Relaxed structures: Fm-3m MgSe(100) on Immm Li2PdO2(001)

3 cells of MgSe(100) on 4 of Li2PdO2(001), with [011] along [010]; the film is strained by +3.4% and −3.2% in the plane and +0.1% along its normal. The learned potential PET-MAD placed the film on the substrate, for up to three pairs of terminations. DFT then relaxed up to 6 Å on each side of the interface, with the rest of the substrate held and the rest of the film rigid, and the same atoms of each slab alone.

The interface (40 Li, 21 Mg, 40 O, 20 Pd and 21 Se atoms), relaxed in r2SCAN+rVV10:
142
Lattice="0 3.7321 0 -11.9538 0 0 0 0 53.76" pbc="T T F"
Li -10.466 1.86 6.945
Li -7.477 1.86 6.945
Li -4.489 1.86 6.945
Li -1.5 1.86 6.945
O -10.462 3.725 7.076
O -7.473 3.725 7.076
O -4.485 3.725 7.076
O -1.496 3.725 7.076
Pd -8.966 3.728 8.429
Pd -5.977 3.728 8.429
Pd -2.989 3.728 8.429
Pd 0 3.728 8.429
O -10.46 3.729 9.83
O -7.472 3.729 9.83
O -4.484 3.729 9.83
O -1.495 3.729 9.83
Li -10.461 1.862 10.298
Li -7.472 1.862 10.298
Li -4.484 1.862 10.298
Li -1.495 1.862 10.298
Li -11.951 3.729 11.181
Li -8.963 3.729 11.181
Li -5.975 3.729 11.181
Li -2.986 3.729 11.181
O -8.965 1.863 11.635
O -5.977 1.863 11.635
O -2.988 1.863 11.635
O 0 1.863 11.635
Pd -10.46 1.866 13.017
Pd -7.471 1.866 13.017
Pd -4.483 1.866 13.017
Pd -1.494 1.866 13.017
O -8.965 1.866 14.404
O -5.977 1.866 14.404
O -2.988 1.866 14.404
O 0 1.866 14.404
Li -8.965 0 14.85
Li -5.977 0 14.85
Li -2.988 0 14.85
Li 0 0 14.85
Li -10.46 1.866 15.763
Li -7.471 1.866 15.763
Li -4.483 1.866 15.763
Li -1.494 1.866 15.763
O -10.46 0 16.209
O -7.471 0 16.209
O -4.483 0 16.209
O -1.494 0 16.209
Pd -8.965 0 17.596
Pd -5.977 0 17.596
Pd -2.988 0 17.596
Pd 0 0 17.596
O -10.46 0 18.983
O -7.471 0 18.983
O -4.483 0 18.983
O -1.494 0 18.983
Li -10.46 1.866 19.429
Li -7.471 1.866 19.429
Li -4.483 1.866 19.429
Li -1.494 1.866 19.429
Li -8.965 0 20.343
Li -5.977 0 20.343
Li -2.988 0 20.343
Li 0 0 20.343
O -8.965 1.866 20.789
O -5.977 1.866 20.789
O -2.988 1.866 20.789
O 0 1.866 20.789
Pd -10.46 1.866 22.176
Pd -7.471 1.866 22.176
Pd -4.483 1.866 22.176
Pd -1.494 1.866 22.176
O -11.938 1.868 23.55
O -8.949 1.868 23.57
O -5.993 1.868 23.571
O -3.005 1.868 23.55
Li -11.951 0.002 23.971
Li -8.958 0.003 24.04
Li -5.983 0.002 24.043
Li -2.987 0.003 23.968
Li -10.444 1.868 24.91
Li -4.497 1.869 24.911
Li -1.495 1.87 24.858
Li -7.471 1.87 24.967
O -1.498 0.004 25.213
O -10.356 0.001 25.375
O -4.589 0.001 25.383
O -7.47 0.005 25.534
Pd -2.976 0.018 26.645
Pd -0.014 0.018 26.638
Pd -8.988 0.018 26.889
Pd -5.958 0.018 26.895
O -1.491 0.038 27.919
O -10.651 0.029 28.148
Li -1.497 1.903 28.149
O -4.295 0.029 28.156
Li -10.41 1.894 28.246
O -7.477 0.031 28.292
Li -4.528 1.894 28.253
Li -7.462 1.897 28.465
Mg -11.411 0.031 30.334
Mg -3.568 0.031 30.341
Mg -7.491 0.031 30.49
Se -9.417 1.897 30.509
Se -5.561 1.897 30.505
Se -1.514 1.898 30.538
Se -11.464 0.034 33.155
Se -7.49 0.034 33.207
Se -3.518 0.034 33.156
Mg -9.491 1.9 33.215
Mg -5.492 1.901 33.214
Mg -1.513 1.901 33.197
Mg -11.476 0.036 35.912
Mg -7.491 0.036 35.912
Mg -3.506 0.036 35.912
Se -9.483 1.902 35.912
Se -5.499 1.902 35.912
Se -1.514 1.902 35.912
Se -11.476 0.036 38.639
Se -7.491 0.036 38.639
Se -3.506 0.036 38.639
Mg -9.483 1.902 38.639
Mg -5.499 1.902 38.639
Mg -1.514 1.902 38.639
Mg -11.476 0.036 41.366
Mg -7.491 0.036 41.366
Mg -3.506 0.036 41.366
Se -9.483 1.902 41.366
Se -5.499 1.902 41.366
Se -1.514 1.902 41.366
Se -11.476 0.033 44.052
Se -7.492 0.033 44.052
Se -3.507 0.033 44.052
Mg -9.482 1.902 44.156
Mg -5.498 1.902 44.156
Mg -1.513 1.902 44.156
Mg -11.478 0.035 46.679
Mg -7.494 0.035 46.679
Mg -3.509 0.035 46.679
Se -9.486 1.899 46.89
Se -5.501 1.899 46.89
Se -1.516 1.899 46.89

The strained slab of Fm-3m MgSe(100) alone (21 Mg and 21 Se atoms), relaxed in r2SCAN+rVV10:
42
Lattice="0 3.7321 0 -11.9538 0 0 0 0 30.24" pbc="T T F"
Se -9.49 1.914 6.847
Se -5.505 1.914 6.847
Se -1.521 1.914 6.847
Mg -11.483 0.048 7.081
Mg -7.498 0.048 7.081
Mg -3.513 0.048 7.081
Mg -9.49 1.914 9.601
Mg -5.505 1.914 9.601
Mg -1.52 1.914 9.601
Se -11.482 0.048 9.695
Se -7.498 0.048 9.695
Se -3.513 0.048 9.695
Mg -11.48 0.049 12.392
Mg -7.496 0.049 12.392
Mg -3.511 0.049 12.392
Se -9.488 1.915 12.392
Se -5.503 1.915 12.392
Se -1.519 1.915 12.392
Se -11.48 0.049 15.119
Se -7.496 0.049 15.119
Se -3.511 0.049 15.119
Mg -9.488 1.915 15.119
Mg -5.503 1.915 15.119
Mg -1.519 1.915 15.119
Mg -11.48 0.049 17.846
Mg -7.496 0.049 17.846
Mg -3.511 0.049 17.846
Se -9.488 1.915 17.846
Se -5.503 1.915 17.846
Se -1.519 1.915 17.846
Se -11.481 0.046 20.532
Se -7.496 0.046 20.532
Se -3.512 0.046 20.532
Mg -9.487 1.915 20.636
Mg -5.502 1.915 20.636
Mg -1.518 1.915 20.636
Mg -11.483 0.049 23.159
Mg -7.498 0.049 23.159
Mg -3.513 0.049 23.159
Se -9.49 1.912 23.371
Se -5.505 1.912 23.371
Se -1.521 1.912 23.371
